Relaxed structures: Fd-3m Ti2C(100) on Fm-3m Al(100)

2 cells of Ti2C(100) on 9 of Al(100), with [010] along [011]; the film is strained by −2.0% and −2.0% in the plane and +2.2% along its normal. The learned potential PET-MAD placed the film on the substrate, for up to three pairs of terminations. DFT then relaxed up to 6 Å on each side of the interface, with the rest of the substrate held and the rest of the film rigid, and the same atoms of each slab alone.

The interface (54 Al, 24 C and 48 Ti atoms), relaxed in r2SCAN+rVV10:
126
Lattice="8.4381 0 0 0 8.4381 0 0 0 38.4" pbc="T T F"
Al 1.404 1.403 7.526
Al 4.217 1.403 7.526
Al 7.029 1.403 7.526
Al 1.404 4.216 7.526
Al 4.217 4.216 7.526
Al 7.029 4.216 7.526
Al 1.404 7.028 7.526
Al 4.217 7.028 7.526
Al 7.029 7.028 7.526
Al 2.81 2.811 9.556
Al 5.623 2.811 9.556
Al 8.435 2.811 9.556
Al 2.81 5.624 9.556
Al 5.623 5.624 9.556
Al 8.435 5.624 9.556
Al 2.81 8.436 9.556
Al 5.623 8.436 9.556
Al 8.435 8.436 9.556
Al 1.406 1.406 11.57
Al 4.219 1.406 11.57
Al 7.031 1.406 11.57
Al 1.406 4.219 11.57
Al 4.219 4.219 11.57
Al 7.031 4.219 11.57
Al 1.406 7.032 11.57
Al 4.219 7.032 11.57
Al 7.031 7.032 11.57
Al 2.835 0.021 13.52
Al 8.436 0.022 13.525
Al 5.648 2.81 13.525
Al 0.039 5.615 13.55
Al 2.794 5.607 13.537
Al 5.647 5.647 13.52
Al 5.643 0.017 13.606
Al 0.031 2.844 13.561
Al 2.803 2.851 13.55
Al 4.285 4.238 15.421
Al 1.426 7.097 15.422
Al 1.435 1.405 15.474
Al 4.192 1.497 15.477
Al 7.114 1.488 15.505
Al 7.032 4.247 15.474
Al 4.166 6.978 15.464
Al 7.123 7.004 15.476
Al 1.436 4.247 15.789
Al 5.611 8.421 17.039
Al 3.095 0.074 17.703
Al 5.705 5.904 17.703
Al 8.138 0.044 17.783
Al 5.675 2.508 17.784
Al 3.479 4.243 17.923
Al 1.435 6.286 17.923
Al 1.458 2.241 17.981
Al 7.871 4.265 17.98
Ti 5.71 0.079 19.684
Ti 3.555 6.362 19.719
Ti 7.761 2.13 19.772
Ti 1.488 4.295 19.817
Ti 1.432 0.005 19.927
C 7.758 0.057 19.86
C 5.688 2.127 19.86
Ti 3.599 2.199 19.906
Ti 5.636 4.239 19.927
Ti 7.83 6.407 19.906
C 3.545 4.304 19.98
C 1.497 6.352 19.98
Ti 7.81 0.021 21.997
C 3.571 2.151 22.04
Ti 5.652 2.179 21.997
Ti 3.616 4.227 22.046
Ti 1.42 6.423 22.046
C 7.782 6.378 22.04
C 1.456 0.056 22.054
Ti 3.552 0.067 22.146
C 5.687 4.263 22.054
Ti 5.698 6.359 22.146
Ti 1.479 2.138 22.154
Ti 7.769 4.286 22.155
Ti 1.488 0.08 24.178
Ti 3.547 2.129 24.171
Ti 5.712 4.295 24.178
Ti 7.761 6.354 24.171
Ti 5.652 0.021 24.348
C 3.568 0.054 24.266
C 1.467 2.157 24.27
C 7.788 4.274 24.27
C 5.685 6.375 24.266
Ti 7.819 2.188 24.351
Ti 1.431 4.238 24.351
Ti 3.603 6.411 24.351
Ti 3.597 0.026 26.383
Ti 1.438 2.186 26.382
Ti 7.816 4.245 26.383
Ti 5.657 6.405 26.382
C 5.682 0.046 26.472
Ti 7.764 0.079 26.54
Ti 5.708 2.132 26.539
C 7.794 2.162 26.471
C 1.463 4.266 26.472
Ti 3.546 4.298 26.54
Ti 1.489 6.351 26.539
C 3.575 6.381 26.471
C 7.797 0.047 28.642
Ti 5.707 0.077 28.596
Ti 7.765 2.136 28.594
C 5.677 2.165 28.641
Ti 1.488 4.296 28.596
C 3.578 4.266 28.642
C 1.458 6.384 28.641
Ti 3.546 6.355 28.594
Ti 1.45 0.04 28.685
Ti 3.588 2.178 28.682
Ti 5.668 4.258 28.685
Ti 7.807 6.397 28.682
Ti 7.835 0.009 30.72
Ti 3.525 0.101 30.734
Ti 1.511 2.114 30.728
Ti 5.637 2.205 30.718
Ti 3.616 4.228 30.72
Ti 7.744 4.32 30.734
Ti 5.73 6.333 30.728
Ti 1.418 6.424 30.718
C 1.467 0.054 30.903
C 3.569 2.157 30.903
C 5.686 4.273 30.903
C 7.788 6.376 30.903

The strained slab of Fd-3m Ti2C(100) alone (24 C and 48 Ti atoms), relaxed in r2SCAN+rVV10:
72
Lattice="8.4381 0 0 0 8.4381 0 0 0 25.6" pbc="T T F"
C 7.798 0.067 7.231
C 5.701 2.164 7.231
C 3.579 4.286 7.231
C 1.482 6.383 7.231
Ti 1.429 0.013 7.43
Ti 5.759 0.124 7.428
Ti 7.741 2.106 7.428
Ti 3.633 2.217 7.43
Ti 5.648 4.232 7.43
Ti 1.54 4.343 7.428
Ti 3.522 6.325 7.428
Ti 7.852 6.436 7.43
Ti 7.82 0.045 9.427
Ti 5.68 2.185 9.427
Ti 3.601 4.264 9.427
Ti 1.461 6.404 9.427
C 1.466 0.051 9.513
C 3.595 2.18 9.513
C 5.685 4.27 9.513
C 7.814 6.399 9.513
Ti 3.548 0.098 9.562
Ti 1.513 2.133 9.561
Ti 7.767 4.317 9.562
Ti 5.732 6.352 9.561
Ti 1.507 0.091 11.614
Ti 3.555 2.139 11.614
Ti 5.726 4.31 11.614
Ti 7.774 6.358 11.614
C 3.585 0.061 11.688
C 1.477 2.169 11.688
C 7.804 4.28 11.688
C 5.696 6.388 11.688
Ti 5.661 0.027 11.78
Ti 7.838 2.204 11.78
Ti 1.442 4.246 11.78
Ti 3.619 6.423 11.78
Ti 3.61 0.035 13.811
Ti 1.451 2.195 13.81
Ti 7.829 4.254 13.811
Ti 5.67 6.414 13.81
C 5.695 0.056 13.901
C 7.807 2.171 13.9
C 1.476 4.275 13.901
C 3.588 6.39 13.9
Ti 7.778 0.089 13.969
Ti 5.721 2.141 13.967
Ti 3.559 4.308 13.969
Ti 1.502 6.361 13.967
Ti 5.72 0.086 16.024
Ti 7.778 2.145 16.023
Ti 1.501 4.305 16.024
Ti 3.559 6.364 16.023
Ti 1.463 0.049 16.113
C 7.81 0.056 16.07
Ti 3.601 2.188 16.111
C 5.69 2.175 16.07
C 3.591 4.275 16.07
Ti 5.682 4.268 16.113
C 1.471 6.394 16.07
Ti 7.82 6.407 16.111
Ti 7.849 0.018 18.148
Ti 5.651 2.214 18.147
Ti 3.63 4.237 18.148
Ti 1.431 6.433 18.147
Ti 3.538 0.11 18.163
Ti 1.524 2.123 18.157
Ti 7.757 4.329 18.163
Ti 5.744 6.342 18.157
C 1.48 0.063 18.331
C 3.582 2.166 18.331
C 5.699 4.282 18.331
C 7.801 6.385 18.331
